Relaxed point defects in CuHg2AlTe4 (I-42m)

Each is one defect in a periodic cell, named by the atoms that it adds and removes. Nearby atoms may have rearranged, and its site needn't be the most stable one. Unless it was free, the lattice is the bulk crystal's, which may come from another functional.

Cu in place of one Al atom (Al5Cu7Hg12Te24, charge -1, atomic moments summing to 0.8 μB), relaxed in r2SCAN:
48
Lattice="3.1339 -9.4017 -6.3494 3.1339 9.4017 -6.3494 9.4017 -3.1339 6.3494" pbc="T T T"
Cu 6.265 0.007 -12.677
Hg 6.367 -3.083 -9.484
Hg 9.339 -0.09 -9.501
Hg 6.171 3.09 -9.478
Te 4.697 -4.676 -7.767
Te 7.824 -1.552 -7.697
Te 4.728 1.533 -7.698
Cu 9.382 -3.139 -6.373
Al 12.509 -0.006 -6.352
Cu 3.154 3.104 -6.37
Al 6.266 -6.28 -6.347
Cu 3.134 -3.129 -6.331
Cu 6.277 -0.006 -6.314
Cu 9.417 3.121 -6.32
Al 6.274 6.238 -6.347
Te 4.694 -1.571 -5.026
Te 7.843 1.566 -5.017
Te 4.678 -7.848 -4.915
Te 7.825 -4.666 -4.932
Te 14.124 -4.683 -4.909
Te 10.914 -1.587 -4.941
Te 4.687 4.646 -4.927
Hg 9.387 -6.247 -3.17
Hg 6.132 -3.071 -3.199
Hg 3.196 -0.119 -3.203
Hg 9.33 0.093 -3.21
Hg 6.357 3.05 -3.211
Hg 12.578 -3.027 -3.146
Te 10.987 -10.987 -1.408
Te 7.802 -7.829 -1.432
Te 4.718 -4.748 -1.404
Te 10.996 -4.713 -1.427
Te 1.548 -1.558 -1.386
Te 7.819 -1.563 -1.44
Te 4.709 1.541 -1.431
Te 11 1.539 -1.41
Te 7.821 4.71 -1.413
Al 9.412 -3.124 -0.013
Cu 6.279 -0.003 -0.028
Al 9.421 3.134 0.02
Te 10.981 -7.83 1.401
Te 7.828 -4.708 1.41
Te 11.009 -1.561 1.424
Te 4.721 -1.541 1.4
Te 7.808 1.547 1.406
Hg 9.42 -6.266 3.168
Hg 6.263 -3.125 3.169
Hg 9.419 0.013 3.177

Hg in place of one Te atom (Al6Cu6Hg13Te23, charge +2), relaxed in r2SCAN:
48
Lattice="3.1339 -9.4017 -6.3494 3.1339 9.4017 -6.3494 9.4017 -3.1339 6.3494" pbc="T T T"
Hg 6.3 -3.135 -9.638
Hg 9.658 -0.326 -9.161
Hg 5.978 3.401 -9.172
Te 4.691 -4.609 -7.795
Te 7.77 -1.671 -7.706
Te 4.64 1.485 -7.744
Al 6.391 -6.128 -6.497
Cu 3.146 3.108 -6.366
Cu 9.374 -3.175 -6.306
Cu 3.19 -3.092 -6.326
Al 6.281 0.005 -6.291
Al 12.548 -0.034 -6.276
Al 6.261 6.284 -6.318
Hg 4.582 -7.907 -5.57
Te 4.693 4.655 -4.966
Te 7.849 -4.716 -4.86
Te 14.067 -4.679 -4.905
Te 4.667 -1.555 -4.9
Te 10.897 -1.585 -4.917
Te 7.891 1.588 -4.943
Hg 9.498 -6.296 -3.172
Hg 12.409 -3.151 -3.176
Hg 6.284 -3.049 -3.191
Hg 3.158 0.113 -3.178
Hg 6.364 3.196 -3.225
Hg 9.353 6.256 -3.215
Hg 9.387 0.024 -3.13
Te 1.596 -1.549 -1.46
Te 10.995 -10.971 -1.417
Te 7.883 -7.787 -1.361
Te 4.786 -4.664 -1.373
Te 10.988 -4.742 -1.356
Te 7.812 -1.536 -1.384
Te 11.028 1.545 -1.418
Te 4.788 1.599 -1.44
Te 7.813 4.75 -1.393
Cu 12.277 5.971 -0.277
Cu 6.276 -6.272 0.006
Al 9.399 -3.124 0.017
Cu 6.292 0.044 -0.014
Al 9.408 3.117 -0.027
Te 11.078 -7.834 1.399
Te 7.794 -4.714 1.408
Te 10.986 -1.523 1.411
Te 4.697 -1.448 1.384
Te 7.836 1.539 1.398
Hg 9.369 -6.279 3.12
Hg 9.438 0.023 3.173

Hg in place of one Te atom (Al6Cu6Hg13Te23, charge -2), relaxed in r2SCAN:
48
Lattice="3.1339 -9.4017 -6.3494 3.1339 9.4017 -6.3494 9.4017 -3.1339 6.3494" pbc="T T T"
Hg 6.726 1.26 -9.943
Hg 6.459 -2.86 -9.365
Te 8.008 -1.241 -7.751
Te 4.852 -4.538 -7.696
Te 4.729 1.715 -7.598
Hg 4.329 -7.749 -6.446
Cu 9.395 -2.916 -6.351
Al 6.487 -6.258 -6.271
Al 6.212 -0.016 -6.262
Cu 3.14 -3.209 -6.225
Te 7.947 -4.474 -4.891
Te 10.982 -1.504 -4.857
Te 7.853 1.602 -4.89
Te 4.611 4.793 -4.885
Te 13.947 -4.725 -4.807
Te 4.678 -1.615 -4.809
Hg 6.531 -7.867 -4.13
Hg 6.303 3.256 -3.239
Hg 3.129 0.028 -3.1
Hg 9.344 0.009 -3.09
Hg 9.344 -6.15 -3.038
Hg 6.141 -3.292 -2.975
Hg 12.536 -2.948 -2.966
Te 10.793 -10.97 -1.509
Te 4.462 -4.902 -1.491
Te 1.459 -1.616 -1.454
Te 4.86 1.586 -1.463
Te 7.777 -7.836 -1.373
Te 10.946 1.596 -1.36
Te 7.78 4.806 -1.374
Te 11.027 -4.697 -1.269
Te 7.79 -1.595 -1.338
Cu 12.054 5.922 -0.273
Cu 6.174 -6.229 -0.059
Al 3.149 -3.154 -0.029
Al 9.292 3.13 0.045
Al 9.424 -9.287 0.073
Al 9.385 -3.137 0.094
Cu 6.223 -0.042 0.063
Cu 12.464 0.053 0.115
Te 7.765 -4.764 1.429
Te 4.47 -1.405 1.433
Te 10.936 -1.506 1.527
Te 7.738 1.555 1.5
Te 11.207 -8.066 1.551
Hg 9.471 -6.455 3.014
Hg 6.063 -3.107 2.968
Hg 9.447 0.154 3.332

Hg in place of one Al atom (Al5Cu6Hg13Te24, charge -1), relaxed in r2SCAN:
48
Lattice="3.1339 -9.4017 -6.3494 3.1339 9.4017 -6.3494 9.4017 -3.1339 6.3494" pbc="T T T"
Hg 6.316 -3.139 -9.55
Hg 9.383 -0.053 -9.542
Hg 6.222 3.131 -9.521
Te 4.684 -4.68 -7.772
Te 7.955 -1.71 -7.839
Te 4.567 1.679 -7.836
Al 6.262 -6.269 -6.35
Cu 9.421 -3.191 -6.37
Al 12.492 -0.018 -6.354
Cu 15.654 -3.128 -6.324
Hg 6.277 0.003 -6.322
Al 6.279 6.237 -6.34
Te 10.892 -1.594 -4.959
Te 4.676 -7.846 -4.932
Te 7.837 -4.673 -4.934
Te 14.114 -4.685 -4.914
Te 4.551 -1.718 -4.871
Te 7.99 1.709 -4.859
Te 4.7 4.64 -4.942
Hg 9.383 -6.254 -3.178
Hg 6.208 -3.134 -3.156
Hg 12.528 -3.081 -3.201
Hg 3.132 -0.064 -3.155
Hg 9.405 0.038 -3.164
Hg 6.31 3.115 -3.16
Te 10.983 -10.985 -1.404
Te 7.803 -7.826 -1.437
Te 4.724 -4.762 -1.391
Te 10.993 -4.714 -1.432
Te 1.53 -1.566 -1.363
Te 7.834 -1.561 -1.431
Te 4.709 1.546 -1.418
Te 10.996 1.567 -1.388
Te 7.851 4.71 -1.397
Cu 12.479 -6.313 -0.019
Cu 6.346 -6.228 0.016
Al 9.438 -3.111 -0.007
Cu 6.288 0.003 -0.031
Cu 12.512 0.024 -0.003
Al 9.414 3.133 0.015
Te 10.945 -7.833 1.391
Te 7.86 -4.679 1.419
Te 4.748 -1.549 1.377
Te 11.011 -1.54 1.433
Te 7.808 1.548 1.408
Hg 9.412 -6.269 3.18
Hg 6.26 -3.123 3.174
Hg 9.403 0.003 3.174

Al in place of one Te atom (Al7Cu6Hg12Te23, charge +3), loosely relaxed in r2SCAN:
48
Lattice="3.1339 -9.4017 -6.3494 3.1339 9.4017 -6.3494 9.4017 -3.1339 6.3494" pbc="T T T"
Al 6.921 0.668 -10.748
Hg 6.318 -3.187 -9.536
Hg 9.369 -0.12 -9.464
Hg 6.139 3.109 -9.455
Te 4.656 -4.675 -7.751
Te 7.804 -1.62 -7.686
Te 4.649 1.525 -7.702
Al 6.735 -5.803 -6.743
Cu 3.176 -3.085 -6.32
Cu 9.471 -3.122 -6.328
Cu 3.15 3.181 -6.347
Al 6.267 0.005 -6.247
Te 7.906 1.613 -4.961
Te 4.652 -1.556 -4.88
Te 10.946 -1.528 -4.94
Te 4.713 4.683 -4.941
Te 14.05 -4.688 -4.799
Te 7.93 -4.565 -4.836
Hg 9.46 -6.324 -3.191
Hg 9.373 0.03 -3.161
Hg 3.089 0.065 -3.163
Hg 6.351 3.143 -3.219
Hg 12.354 -3.074 -3.109
Hg 6.205 -3.046 -3.112
Te 7.798 -7.826 -1.469
Te 11.022 -10.958 -1.411
Te 10.972 -4.768 -1.38
Te 4.705 -4.749 -1.449
Te 1.557 -1.519 -1.392
Te 7.83 -1.529 -1.399
Te 4.775 1.558 -1.419
Te 11.033 1.561 -1.446
Te 7.84 4.758 -1.434
Cu 6.294 -6.256 -0.05
Al 9.414 3.127 -0.085
Cu 12.285 6.028 -0.136
Al 9.409 -9.382 -0.003
Al 3.15 -3.125 0.005
Al 9.416 -3.125 -0.01
Cu 6.338 0.038 0.007
Te 11.071 -7.821 1.398
Te 7.806 -4.707 1.376
Te 11.031 -1.529 1.369
Te 4.716 -1.449 1.378
Te 7.875 1.566 1.396
Hg 9.388 -6.251 3.12
Hg 6.271 -3.119 3.129
Hg 9.449 -0.031 3.115

Al in place of one Te atom (Al7Cu6Hg12Te23, charge -1), relaxed in r2SCAN:
48
Lattice="3.1339 -9.4017 -6.3494 3.1339 9.4017 -6.3494 9.4017 -3.1339 6.3494" pbc="T T T"
Hg 7.885 -0.325 -10.363
Hg 6.363 -3.083 -9.499
Te 4.69 -4.528 -7.819
Te 7.961 -1.49 -7.733
Te 4.789 1.668 -7.744
Al 6.256 -6.22 -6.496
Cu 9.467 -3.155 -6.313
Al 6.256 0 -6.334
Cu 3.172 3.137 -6.337
Cu 3.223 9.171 -6.219
Al 4.391 -7.605 -5.458
Te 7.853 -4.702 -4.965
Te 14.01 -4.751 -4.885
Te 4.702 -1.605 -4.911
Te 10.996 -1.566 -4.919
Te 7.907 1.573 -4.938
Te 4.731 4.73 -4.945
Hg 3.696 -6.536 -3.294
Hg 3.219 0.041 -3.15
Hg 6.355 3.182 -3.23
Hg 6.285 -3.197 -3.138
Hg 12.563 -3.025 -3.063
Hg 9.41 -0.024 -3.146
Hg 9.257 -6.332 -3.041
Te 7.737 -8.041 -1.482
Te 10.958 -4.695 -1.412
Te 1.645 -1.604 -1.435
Te 7.804 -1.54 -1.373
Te 11.016 1.548 -1.401
Te 4.819 1.602 -1.443
Te 7.882 4.741 -1.403
Te 4.791 -4.746 -1.312
Te 11.192 -10.976 -1.18
Cu 6.417 -6.346 -0.005
Cu 12.488 -6.233 0.025
Al 9.412 -3.115 0.033
Al 9.366 3.051 0.019
Al 9.45 -9.276 0.068
Al 3.287 -3.087 0.067
Cu 6.235 -0.025 0.055
Te 11.024 -1.533 1.441
Te 11.073 -7.82 1.514
Te 7.812 -4.678 1.454
Te 7.767 1.526 1.469
Te 4.594 -1.339 1.576
Hg 9.426 -6.264 3.141
Hg 6.252 -2.996 3.172
Hg 9.446 0.032 3.203

Al in place of one Te atom (Al7Cu6Hg12Te23, charge -3), relaxed in r2SCAN:
48
Lattice="3.1339 -9.4017 -6.3494 3.1339 9.4017 -6.3494 9.4017 -3.1339 6.3494" pbc="T T T"
Hg 6.34 -3.021 -9.448
Te 4.751 -4.626 -7.77
Te 7.933 -1.503 -7.708
Te 4.759 1.649 -7.671
Cu 9.441 -3.112 -6.336
Al 6.25 -0.045 -6.307
Cu 3.127 3.152 -6.309
Al 6.154 -6.368 -6.194
Al 4.484 -8.051 -5.292
Te 7.876 -4.666 -4.952
Te 14.066 -4.715 -4.919
Te 4.669 -1.62 -4.875
Te 11.005 -1.568 -4.919
Te 7.871 1.575 -4.918
Te 4.686 4.736 -4.923
Hg 5.943 -8.91 -3.441
Hg 3.58 -6.616 -3.447
Hg 6.274 3.152 -3.181
Hg 9.287 -6.276 -3.108
Hg 6.242 -3.266 -3.115
Hg 12.64 -3.028 -3.092
Hg 3.159 0.029 -3.111
Hg 9.443 0.009 -3.147
Te 10.958 -11.04 -1.425
Te 7.788 -7.885 -1.38
Te 4.662 -4.792 -1.379
Te 10.995 -4.69 -1.431
Te 1.505 -1.58 -1.434
Te 7.831 -1.57 -1.426
Te 4.757 1.6 -1.412
Te 11.002 1.593 -1.391
Te 7.857 4.735 -1.412
Al 9.448 -9.354 0.001
Cu 6.298 -6.266 0.009
Cu 12.535 -6.262 -0.031
Al 3.176 -3.119 -0.021
Al 9.41 -3.139 0.013
Cu 6.254 -0.028 -0.038
Cu 12.429 6.152 -0.038
Al 9.345 3.094 0.05
Te 11.049 -7.855 1.382
Te 7.812 -4.708 1.41
Te 4.644 -1.493 1.371
Te 10.97 -1.537 1.45
Te 7.755 1.505 1.454
Hg 9.506 -6.301 3.073
Hg 6.215 -3.005 3.071
Hg 9.414 0.042 3.264

Al in place of one Te atom (Al7Cu6Hg12Te23, charge +2, atomic moments summing to 0.6 μB), relaxed in r2SCAN:
48
Lattice="3.1339 -9.4017 -6.3494 3.1339 9.4017 -6.3494 9.4017 -3.1339 6.3494" pbc="T T T"
Al 7.02 0.894 -10.988
Hg 6.142 3.006 -9.638
Hg 6.39 -3.101 -9.439
Te 4.669 -4.675 -7.736
Te 7.928 -1.595 -7.653
Te 4.702 1.561 -7.655
Al 6.735 -5.812 -6.709
Cu 9.496 -3.151 -6.271
Cu 3.161 -3.08 -6.314
Al 6.3 -0.043 -6.263
Cu 3.167 3.182 -6.31
Te 4.671 -1.58 -4.869
Te 10.988 -1.552 -4.904
Te 7.907 1.596 -4.943
Te 4.707 4.708 -4.904
Te 14.091 -4.69 -4.788
Te 7.938 -4.598 -4.797
Hg 5.988 -9.301 -3.374
Hg 9.398 0.016 -3.158
Hg 3.107 0.054 -3.17
Hg 6.351 3.145 -3.213
Hg 9.432 -6.376 -3.109
Hg 6.189 -3.096 -3.068
Hg 12.464 -3.047 -3.059
Te 7.732 -7.9 -1.501
Te 4.634 -4.806 -1.484
Te 10.977 -10.955 -1.441
Te 10.983 -4.752 -1.394
Te 1.564 -1.509 -1.379
Te 7.839 -1.538 -1.399
Te 4.776 1.55 -1.398
Te 11.037 1.552 -1.411
Te 7.854 4.736 -1.4
Cu 12.247 6.044 -0.17
Cu 6.273 -6.279 -0.078
Al 9.376 -9.371 -0.018
Al 3.17 -3.139 0.01
Al 9.413 -3.141 -0.003
Cu 6.329 -0.001 0.032
Al 9.435 3.127 -0.029
Te 10.997 -7.773 1.374
Te 7.787 -4.732 1.357
Te 4.714 -1.482 1.394
Te 11.021 -1.537 1.385
Te 7.863 1.564 1.414
Hg 6.224 -3.147 3.107
Hg 9.443 -0.024 3.128
Hg 9.364 -6.232 3.153

Al in place of one Te atom (Al7Cu6Hg12Te23, charge -2, atomic moments summing to 0.5 μB), relaxed in r2SCAN:
48
Lattice="3.1339 -9.4017 -6.3494 3.1339 9.4017 -6.3494 9.4017 -3.1339 6.3494" pbc="T T T"
Hg 6.302 2.401 -9.798
Hg 6.395 -2.975 -9.435
Te 4.761 -4.592 -7.8
Te 7.986 -1.422 -7.755
Te 4.648 1.58 -7.586
Al 6.219 -6.346 -6.35
Cu 3.152 -3.153 -6.348
Cu 9.405 -3.082 -6.34
Al 6.282 -0.059 -6.293
Cu 3.09 3.198 -6.261
Al 4.554 -7.969 -5.315
Te 7.864 -4.688 -4.975
Te 14.086 -4.69 -4.907
Te 4.702 -1.642 -4.876
Te 11.002 -1.563 -4.908
Te 7.885 1.579 -4.914
Te 4.685 4.749 -4.92
Hg 6.085 -8.697 -3.444
Hg 3.183 0.022 -3.159
Hg 6.304 3.184 -3.204
Hg 9.326 -6.276 -3.148
Hg 6.221 -3.327 -3.101
Hg 12.563 -3.084 -3.09
Hg 9.414 -0.01 -3.132
Te 4.588 -4.914 -1.493
Te 4.801 1.574 -1.45
Te 10.981 -10.968 -1.409
Te 10.988 -4.736 -1.396
Te 1.572 -1.556 -1.403
Te 7.815 -1.612 -1.428
Te 10.991 1.594 -1.395
Te 7.843 4.768 -1.405
Te 7.858 -7.832 -1.321
Cu 12.435 6.18 -0.07
Cu 6.261 -6.234 -0.004
Al 3.223 -3.184 -0.042
Al 9.408 -3.151 0.018
Cu 6.253 -0.064 -0.028
Al 9.361 3.13 0.03
Al 9.48 -9.33 0.075
Te 7.793 -4.698 1.428
Te 4.631 -1.508 1.384
Te 7.774 1.516 1.415
Te 11.097 -7.841 1.497
Te 10.96 -1.544 1.459
Hg 9.462 -6.259 3.118
Hg 6.211 -3.005 3.098
Hg 9.43 0.08 3.235

Al in place of one Cu atom (Al7Cu5Hg12Te24, charge +2), relaxed in r2SCAN:
48
Lattice="3.1339 -9.4017 -6.3494 3.1339 9.4017 -6.3494 9.4017 -3.1339 6.3494" pbc="T T T"
Hg 6.394 -3.185 -9.471
Hg 9.475 -0.119 -9.444
Hg 6.148 3.226 -9.443
Te 4.673 -4.653 -7.764
Te 7.854 -1.591 -7.706
Te 4.685 1.58 -7.729
Al 6.27 -6.26 -6.402
Cu 3.14 3.13 -6.351
Al 3.14 -9.397 -6.347
Cu 9.382 -3.159 -6.325
Al 6.26 -0.002 -6.306
Al 12.527 0.002 -6.301
Al 6.281 6.263 -6.293
Te 4.696 -7.831 -4.86
Te 7.823 -4.701 -4.933
Te 14.103 -4.689 -4.871
Te 4.664 -1.599 -4.923
Te 10.92 -1.592 -4.946
Te 7.865 1.6 -4.944
Te 4.68 4.662 -4.94
Hg 12.397 3.065 -3.25
Hg 9.39 -6.259 -3.185
Hg 6.267 -3.126 -3.176
Hg 9.365 0.001 -3.181
Hg 3.201 0.104 -3.234
Hg 6.279 3.108 -3.183
Hg 9.333 6.141 -3.233
Hg 12.448 -3.016 -3.109
Te 10.979 -10.97 -1.49
Te 1.559 -1.572 -1.483
Te 7.836 -7.828 -1.413
Te 4.713 -4.702 -1.406
Te 10.989 -4.735 -1.43
Te 7.81 -1.552 -1.421
Te 4.738 1.537 -1.397
Te 10.992 1.517 -1.414
Te 7.789 4.721 -1.402
Al 9.401 3.125 -0.059
Cu 6.261 -6.279 -0.03
Cu 12.537 -6.24 -0.009
Al 9.405 -3.135 -0.038
Cu 6.305 0.007 -0.007
Te 10.997 -7.785 1.396
Te 7.801 -4.725 1.354
Te 4.754 -1.528 1.407
Te 10.989 -1.548 1.377
Te 7.82 1.572 1.399
Hg 9.512 0.089 3.084

Al in place of one Hg atom (Al7Cu6Hg11Te24, charge +1), relaxed in r2SCAN:
48
Lattice="3.1339 -9.4017 -6.3494 3.1339 9.4017 -6.3494 9.4017 -3.1339 6.3494" pbc="T T T"
Cu 6.269 0.049 -12.645
Hg 6.252 -3.138 -9.527
Hg 9.454 -0.058 -9.469
Te 4.772 1.653 -7.901
Te 4.67 -4.689 -7.756
Te 7.856 -1.614 -7.756
Al 6.309 0.026 -6.373
Cu 3.171 3.139 -6.419
Al 6.216 6.247 -6.369
Al 6.25 -6.235 -6.319
Cu 3.155 -3.174 -6.296
Cu 9.414 -3.147 -6.35
Al 12.574 -0.042 -6.32
Te 4.676 -1.534 -4.969
Te 7.884 -4.69 -4.925
Te 14.128 -4.685 -4.941
Te 10.933 -1.591 -4.931
Te 7.847 1.614 -4.934
Te 4.662 4.658 -4.943
Te 4.624 -7.775 -4.787
Al 3.14 -6.263 -3.174
Hg 9.445 -6.272 -3.161
Hg 12.5 -3.174 -3.206
Hg 6.296 -3.094 -3.248
Hg 3.123 0.034 -3.183
Hg 9.368 -0.004 -3.176
Hg 9.404 6.256 -3.182
Hg 6.242 3.133 -3.145
Hg 12.481 3.199 -3.129
Te 4.64 -4.779 -1.548
Te 11.014 -10.994 -1.422
Te 7.869 -7.829 -1.386
Te 11.026 -4.745 -1.375
Te 7.79 -1.565 -1.413
Te 1.537 -1.498 -1.393
Te 4.68 1.549 -1.37
Te 10.974 1.535 -1.428
Te 7.819 4.717 -1.416
Cu 6.235 -6.286 -0.06
Al 9.408 -3.142 -0.012
Cu 6.255 -0.005 -0.002
Al 9.398 3.125 -0.003
Te 7.793 -4.742 1.364
Te 4.706 -1.575 1.383
Te 11.017 -1.535 1.357
Te 7.807 1.533 1.4
Te 11.059 -7.885 1.56
Hg 9.422 -0.002 3.14

Hg in place of one Cu atom (Al16Cu15Hg33Te64, charge +1), relaxed in r2SCAN:
128
Lattice="12.5356 12.5356 0 -12.5356 12.5356 0 0 12.5356 12.6987" pbc="T T T"
Hg 0.001 0.024 0.005
Al -3.17 3.213 0.022
Cu -6.266 6.308 0.009
Cu 0 6.332 0.002
Al -9.352 9.394 0.015
Al -3.133 9.442 0.004
Cu -6.252 12.579 0.002
Cu -0.001 12.58 0.002
Cu 6.251 12.579 0
Al 3.13 15.704 0.004
Cu -0.001 18.825 0
Te -1.521 4.759 1.4
Te -4.691 7.826 1.413
Te 1.577 7.833 1.416
Te -7.759 10.992 1.399
Te -1.509 11.003 1.406
Te 4.753 11.002 1.409
Te -4.683 14.09 1.414
Te 1.574 14.092 1.414
Te 7.826 14.104 1.407
Te -7.765 17.284 1.414
Te -1.511 17.26 1.409
Te 4.758 17.266 1.406
Te -4.712 20.331 1.423
Te 1.595 20.333 1.398
Te -10.826 14.209 1.563
Te -1.647 23.391 1.571
Hg -0.01 9.353 3.176
Hg -3.122 12.476 3.174
Hg 3.136 12.487 3.171
Hg 9.319 12.559 3.23
Hg -6.259 15.615 3.171
Hg -0.003 15.61 3.18
Hg 6.247 15.627 3.19
Hg 12.454 15.689 3.216
Hg -3.128 18.729 3.176
Hg 3.155 18.73 3.19
Hg -9.4 18.76 3.171
Hg 9.393 18.768 3.187
Hg 0.089 21.779 3.243
Hg -6.29 21.876 3.17
Hg 6.278 21.872 3.191
Hg 3.23 24.93 3.249
Te -1.62 7.869 4.943
Te -4.711 10.964 4.937
Te 1.561 10.957 4.935
Te -1.624 14.135 4.945
Te 4.643 14.13 4.945
Te -10.973 17.233 4.939
Te -4.711 17.22 4.944
Te 1.551 17.225 4.94
Te 7.824 17.227 4.939
Te -7.895 20.401 4.949
Te 4.643 20.405 4.946
Te -4.729 23.476 4.948
Te -7.878 14.147 4.952
Te -1.635 20.385 4.957
Te 1.553 23.487 4.961
Te -1.629 26.675 4.959
Al -0.001 6.302 6.345
Cu -3.142 9.44 6.34
Al 0.005 12.573 6.334
Cu -9.407 15.711 6.35
Cu 3.139 15.72 6.341
Al -6.269 18.838 6.35
Al 6.267 18.84 6.35
Cu 3.134 9.444 6.35
Al -6.267 12.574 6.351
Al 6.266 12.57 6.35
Cu -3.129 15.711 6.353
Cu 9.394 15.72 6.359
Al -0.001 18.838 6.356
Cu -3.136 21.977 6.352
Cu 3.14 21.975 6.361
Al -0.006 25.109 6.367
Te -1.556 10.953 7.741
Te 1.627 14.14 7.741
Te -10.903 20.386 7.744
Te -4.658 14.147 7.751
Te -7.827 17.223 7.758
Te -1.563 17.233 7.763
Te 4.709 17.228 7.761
Te -4.644 20.399 7.753
Te 1.618 20.405 7.758
Te 7.891 20.404 7.754
Te -7.812 23.481 7.756
Te -1.563 23.493 7.765
Te 4.71 23.499 7.763
Te -4.645 26.665 7.754
Te 1.624 26.67 7.755
Te -1.554 29.761 7.761
Hg 3.209 12.561 9.476
Hg 0.079 15.688 9.485
Hg -3.138 18.76 9.531
Hg 3.14 18.769 9.515
Hg 12.442 21.776 9.455
Hg -6.25 21.877 9.528
Hg 0.008 21.889 9.525
Hg 6.257 21.872 9.51
Hg 9.305 24.933 9.456
Hg -3.139 25.021 9.528
Hg 3.122 25.012 9.527
Hg -0.001 28.142 9.519
Hg -6.25 28.161 9.508
Hg 6.258 28.153 9.529
Hg -3.16 31.264 9.511
Hg 3.124 31.266 9.527
Te -1.708 14.209 11.141
Te -10.893 23.39 11.132
Te -4.772 17.285 11.288
Te 1.52 17.294 11.3
Te -7.825 20.332 11.278
Te -1.577 20.367 11.286
Te 4.691 20.362 11.288
Te -4.755 23.536 11.291
Te 1.507 23.54 11.295
Te 7.757 23.528 11.302
Te -7.827 26.64 11.294
Te -1.576 26.626 11.286
Te 4.683 26.627 11.287
Te -4.761 29.8 11.294
Te 1.507 29.794 11.291
Te -1.598 32.868 11.302
Al 3.169 15.748 12.679
Cu 6.263 18.843 12.692
Al 9.35 21.93 12.686
Al 3.132 21.978 12.696
Al -3.132 28.239 12.695

One Cu vacancy (Al16Cu15Hg32Te64, charge -1), relaxed in r2SCAN:
127
Lattice="12.5356 12.5356 0 -12.5356 12.5356 0 0 12.5356 12.6987" pbc="T T T"
Cu -6.278 6.302 0.009
Al 3.138 9.439 0.003
Cu -0.003 12.571 -0.001
Cu 6.279 12.574 -0.001
Al -9.374 15.724 0.04
Al -3.132 15.705 0.003
Al -3.139 21.956 0.029
Te -10.956 14.08 1.313
Te -1.479 23.555 1.281
Te -1.508 4.715 1.394
Te -4.69 7.826 1.418
Te 1.576 7.83 1.416
Te -7.791 11 1.396
Te -1.512 10.998 1.407
Te 4.758 11.003 1.411
Te -4.691 14.091 1.414
Te 1.575 14.093 1.417
Te 7.856 14.086 1.409
Te -7.75 17.296 1.42
Te -1.506 17.267 1.408
Te 4.751 17.258 1.416
Te -4.704 20.343 1.421
Te 1.567 20.372 1.416
Hg -9.449 12.536 3.109
Hg -0.091 21.938 3.104
Hg -3.063 24.928 3.102
Hg 0.051 28.082 3.114
Hg -0.003 9.345 3.185
Hg -3.127 12.483 3.178
Hg 3.139 12.472 3.18
Hg -6.285 15.611 3.187
Hg -0.017 15.608 3.186
Hg 6.272 15.578 3.171
Hg -9.396 18.736 3.186
Hg 9.438 18.73 3.16
Hg -3.126 18.752 3.181
Hg 3.108 18.755 3.163
Hg -6.269 21.875 3.187
Hg 6.243 21.902 3.167
Te -1.625 7.867 4.95
Te -4.705 10.95 4.946
Te 1.551 10.964 4.948
Te -7.901 14.118 4.934
Te -11 17.217 4.926
Te -4.71 17.223 4.942
Te 1.557 17.213 4.948
Te 7.824 17.226 4.926
Te -1.612 20.409 4.929
Te 4.643 20.395 4.936
Te -4.706 23.508 4.923
Te 1.548 23.495 4.893
Te -1.62 26.655 4.894
Te -1.622 14.126 4.958
Te 4.634 14.134 4.955
Te -7.896 20.404 4.954
Al -6.269 12.57 6.348
Al 6.267 12.573 6.35
Cu -9.411 15.7 6.336
Cu 9.413 15.686 6.317
Al -6.268 18.838 6.35
Al -0.001 18.84 6.346
Al 6.267 18.834 6.349
Cu -3.132 21.978 6.337
Cu 3.118 21.979 6.319
Al -0.001 25.104 6.313
Al -0.001 6.303 6.353
Cu -3.12 9.441 6.378
Cu 3.129 9.443 6.362
Al -0.001 12.569 6.385
Cu -3.13 15.704 6.357
Cu 3.119 15.686 6.38
Te -4.643 20.407 7.745
Te 1.624 20.408 7.748
Te -4.636 26.672 7.746
Te 1.618 26.66 7.742
Te -1.56 29.747 7.75
Te -1.552 10.959 7.8
Te -4.637 14.121 7.76
Te 1.616 14.12 7.803
Te -7.831 17.221 7.751
Te -1.542 17.218 7.769
Te 4.71 17.224 7.771
Te -10.927 20.409 7.769
Te 7.89 20.395 7.763
Te -7.832 23.508 7.774
Te -1.554 23.5 7.75
Te 4.703 23.486 7.752
Hg -3.144 18.738 9.512
Hg 3.097 18.732 9.535
Hg -6.275 21.874 9.514
Hg -0.001 21.881 9.515
Hg 6.293 21.906 9.532
Hg -3.143 25.007 9.518
Hg 3.124 25.017 9.521
Hg -6.276 28.112 9.528
Hg 0.014 28.143 9.514
Hg 6.282 28.149 9.509
Hg -3.113 31.287 9.535
Hg 3.125 31.284 9.514
Hg -0.058 15.552 9.582
Hg -12.447 21.942 9.591
Hg -9.477 24.928 9.593
Hg 9.447 25.076 9.582
Te 1.508 17.25 11.303
Te -4.785 17.293 11.279
Te -7.838 20.34 11.278
Te -1.581 20.364 11.282
Te 4.687 20.364 11.277
Te -4.762 23.536 11.285
Te 1.509 23.532 11.293
Te 7.793 23.537 11.3
Te -7.862 26.621 11.287
Te -1.58 26.631 11.281
Te 4.686 26.632 11.282
Te -4.755 29.791 11.283
Te 1.503 29.803 11.287
Te -1.57 32.907 11.28
Te -1.583 14.081 11.381
Te -11.054 23.551 11.415
Al -3.162 15.721 12.659
Cu 0 18.829 12.697
Cu 6.276 18.841 12.688
Al -9.397 21.955 12.67
Al -3.14 21.975 12.695
Cu -6.283 25.107 12.694
Al 3.127 28.243 12.696
Cu -0.001 31.389 12.697
